Relaxed surfaces of PtTaW2 (P4/nmm)

Miller indices refer to the conventional cell with roughly a = 3.2 Å, c = 12.4 Å. A slab's termination, or an adsorbate's site, needn't be the most stable one. Unless it was free, the lattice is the bulk crystal's, which may come from another functional.

A (001) slab (2 Pt, 2 Ta and 4 W atoms), relaxed in r2SCAN:
8
Lattice="3.2422 0 0 0 3.2422 0 0 0 25.5725" pbc="T T F"
Pt 2.432 2.432 7.457
Ta 0.811 0.811 8.817
W 2.432 2.432 10.468
W 0.811 0.811 11.981
W 2.432 2.432 13.591
W 0.811 0.811 15.105
Ta 2.432 2.432 16.756
Pt 0.811 0.811 18.116
